Relaxed surfaces of Bi2MnTiO6 (R3)

Miller indices refer to the conventional cell with roughly a = 5.7 Å, c = 14.1 Å. A slab's termination, or an adsorbate's site, needn't be the most stable one. Unless it was free, the lattice is the bulk crystal's, which may come from another functional.

A (01-12) slab (8 Bi, 4 Mn, 24 O and 4 Ti atoms), relaxed in r2SCAN with the first 17 atoms held:
40
Lattice="5.6644 0 0 0 5.7304 0 0 0 29.0962" pbc="T T F"
O 3.322 5.195 11.555
Bi 0 0.124 11.788
Bi 2.832 3.04 11.823
O 1.332 4.196 12.993
O 1.595 1.176 13.109
O 4.448 0.802 13.647
Mn 0 2.736 13.603
Ti 2.832 5.555 13.572
O 3.843 3.712 13.69
O 2.454 5.31 15.406
O 0.49 2.396 15.584
Bi 2.832 3.055 15.816
Bi 0 0.241 15.852
O 4.164 1.397 17.021
O 4.427 4.107 17.137
Ti 0 2.756 17.6
Mn 2.832 5.667 17.632
O 0.613 2.288 7.622
O 2.201 5.152 7.583
Bi 0.147 0.101 7.794
Bi 2.661 3.026 7.798
O 4.103 1.481 9.058
O 4.64 4.176 9.135
Ti 5.578 2.639 9.54
Mn 2.892 5.619 9.571
O 0.932 0.68 9.701
O 1.764 3.447 9.705
O 5.327 2.403 11.425
O 1.027 0.916 17.789
O 1.597 3.732 17.758
O 5.296 2.488 19.46
O 3.216 5.441 19.606
Bi 0.067 0.28 19.816
Bi 2.631 3.027 20.025
O 1.249 4.28 21.139
O 1.538 1.31 21.188
Ti 2.972 5.654 21.383
Mn 5.472 2.861 21.593
O 4.358 1.046 21.673
O 3.774 3.957 21.737

A (01-15) slab (20 Bi, 10 Mn, 60 O and 10 Ti atoms), relaxed in r2SCAN with the first 36 atoms held:
100
Lattice="9.8493 0 0 3.2576 10.8503 0 0 0 26.7227" pbc="T T F"
Bi 6.664 0.956 11.439
Bi 8.293 6.382 11.439
Mn 3.221 1.99 11.749
Mn 4.85 7.415 11.749
O 4.352 0.26 11.821
O 5.981 5.685 11.821
O 8.893 0.682 12.032
O 10.522 6.107 12.032
O 4.554 3.491 12.244
O 6.183 8.917 12.244
Bi 9.989 2.915 12.717
Bi 11.618 8.34 12.717
Ti 6.49 3.966 12.924
Ti 8.119 9.391 12.924
O 8.205 4.742 13.083
O 9.834 10.168 13.083
O 1.975 1.853 13.394
O 6.841 2.174 13.41
O 3.604 7.278 13.394
O 8.47 7.599 13.41
Bi 3.406 4.891 13.886
Bi 5.035 10.317 13.886
Mn 8.184 0.5 14.196
Mn 9.812 5.925 14.196
O 10.944 4.195 14.268
O 12.572 9.621 14.268
O 5.636 4.617 14.479
O 7.264 10.042 14.479
O 9.517 2.001 14.691
O 11.146 7.427 14.691
Bi 5.103 1.425 15.164
Bi 6.732 6.85 15.164
Ti 1.603 2.476 15.371
Ti 3.232 7.901 15.371
O 3.319 3.252 15.53
O 4.947 8.678 15.53
O 3.492 1.869 7.185
O 5.121 7.295 7.184
Bi 8.284 0.589 7.845
Bi 9.913 6.013 7.845
O 6.634 2.098 8.086
O 8.262 7.523 8.087
Ti 4.88 1.465 8.231
Ti 6.509 6.89 8.231
O 1.936 4.741 8.598
O 6.716 5.136 8.627
O 3.566 10.166 8.598
O 8.345 10.562 8.627
Bi 1.973 2.545 8.74
Bi 3.603 7.97 8.739
O 9.311 2.053 8.892
O 10.939 7.476 8.895
Mn 7.93 3.569 9.167
Mn 9.559 8.993 9.167
O 4.042 2.197 9.741
O 9.44 5.116 9.706
O 5.67 7.622 9.741
O 11.07 10.543 9.706
Bi 5.005 4.462 10.278
Bi 6.634 9.888 10.278
Ti 1.61 5.341 10.487
Ti 3.239 10.765 10.487
O 1.596 0.765 10.687
O 3.225 6.19 10.687
O 6.877 3.333 10.934
O 8.506 8.759 10.935
O 1.9 3.655 11.069
O 3.529 9.079 11.07
O 6.868 0.322 15.832
O 8.496 5.747 15.832
O 1.829 0.634 16
O 3.458 6.059 16
Bi 8.381 3.412 16.214
Bi 10.01 8.837 16.214
O 6.159 2.67 16.644
O 7.787 8.095 16.644
Mn 5.047 4.369 16.666
Mn 6.676 9.795 16.666
O 10.612 3.183 16.819
O 12.241 8.608 16.819
O 4.496 0.66 17.227
O 6.125 6.085 17.227
Bi 2.221 5.393 17.747
Bi 3.85 10.818 17.747
Ti 6.784 0.937 17.845
O 8.488 1.694 17.82
Ti 8.413 6.362 17.845
O 10.117 7.119 17.82
O 3.852 3.952 18.302
O 8.776 4.56 18.266
O 5.48 9.377 18.302
O 10.405 9.986 18.266
Mn 9.871 2.952 18.765
Mn 11.5 8.377 18.765
Bi 3.893 1.901 18.945
Bi 5.522 7.326 18.945
O 1.276 1.484 19.023
O 2.905 6.909 19.023
O 5.984 1.668 19.276
O 7.613 7.093 19.276

A (10-14) slab (8 Bi, 4 Mn, 24 O and 4 Ti atoms), relaxed in r2SCAN with the first 16 atoms held:
40
Lattice="5.6644 0 0 0 8.0575 0 0 0 26.0028" pbc="T T F"
O 0.49 4.137 11.237
O 5.286 0.285 11.289
Ti 0 2.115 11.565
Mn 0 6.111 11.61
Bi 2.832 3.894 11.893
Bi 2.832 7.886 11.943
O 1.615 2.024 12.541
O 3.843 6.009 12.584
O 4.427 2.556 12.923
O 1.332 6.698 13.08
O 3.322 0.062 14.102
O 2.454 4.267 14.154
Ti 2.832 6.097 14.429
Mn 2.832 2.036 14.475
Bi 0 3.811 14.808
Bi 0 7.876 14.758
O 1.258 6.45 7.747
O 3.325 0.116 8.655
O 2.402 4.276 8.904
Ti 2.602 6.23 8.852
Mn 2.836 2.063 9.012
Bi 5.504 7.906 8.987
Bi 0.188 4.025 9.074
O 4.617 6.005 9.598
O 0.994 2.01 9.758
O 4.166 2.688 10.34
O 1.684 6.603 10.382
O 0.91 1.898 15.415
O 4.486 5.986 15.425
O 1.733 6.602 15.996
O 4.027 2.752 16.053
O 5.193 0.153 16.981
O 0.583 3.981 16.975
Mn 0.087 5.914 17.206
Ti 0.18 2.054 17.365
Bi 3.187 7.646 17.61
Bi 3.089 3.525 17.858
O 1.777 1.795 18.157
O 4.112 5.943 18.308
O 4.609 2.305 18.671

A (10-11) slab (12 Bi, 6 Mn, 36 O and 6 Ti atoms), relaxed in r2SCAN with the first 20 atoms held:
60
Lattice="5.7304 0 0 0.1313 9.8484 0 0 0 27.6306" pbc="T T F"
Mn 2.736 4.814 11.984
Mn 5.667 9.738 11.984
O 4.196 3.548 12.722
O 1.397 8.473 12.722
O 1.176 3.492 13.004
O 4.107 8.416 13.004
Bi 3.04 1.728 13.277
Bi 0.241 6.653 13.277
O 5.195 1.227 13.523
O 2.396 6.152 13.523
Ti 5.555 3.158 14.282
Ti 2.756 8.083 14.282
O 5.31 4.877 15.028
O 2.51 9.801 15.028
O 3.712 2.674 15.177
O 0.912 7.598 15.177
Bi 0.124 0.071 15.573
O 0.802 2.291 15.647
Bi 3.055 4.995 15.573
O 3.733 7.215 15.647
Mn 5.718 2.85 7.774
Mn 2.919 7.774 7.773
O 1.379 1.609 7.923
O 4.31 6.533 7.923
O 4.239 1.649 8.477
O 1.439 6.574 8.478
Bi 3.038 4.787 8.668
Bi 0.239 9.711 8.667
O 5.266 4.346 8.799
O 2.467 9.271 8.798
Ti 2.696 1.366 9.452
Ti 5.626 6.29 9.452
O 2.397 3.056 10.233
O 5.327 7.981 10.233
O 0.776 0.773 10.422
O 3.706 5.699 10.422
O 3.555 0.469 10.946
O 0.755 5.393 10.946
Bi 0.095 3.301 11.062
Bi 3.026 8.226 11.061
Mn 2.724 1.56 16.664
Mn 5.655 6.484 16.664
O 4.289 0.273 17.254
O 1.489 5.197 17.254
O 1.199 0.209 17.556
O 4.13 5.134 17.556
Bi 0.135 3.547 18.117
Bi 3.066 8.471 18.117
O 2.459 2.734 18.362
O 5.39 7.658 18.362
Ti 5.553 0.035 18.95
Ti 2.753 4.959 18.95
O 5.34 1.781 19.625
O 2.54 6.705 19.625
O 0.963 4.658 19.71
O 3.894 9.583 19.71
O 3.846 4.125 20.112
O 1.046 9.049 20.112
Bi 3.279 2.013 20.213
Bi 0.479 6.937 20.213
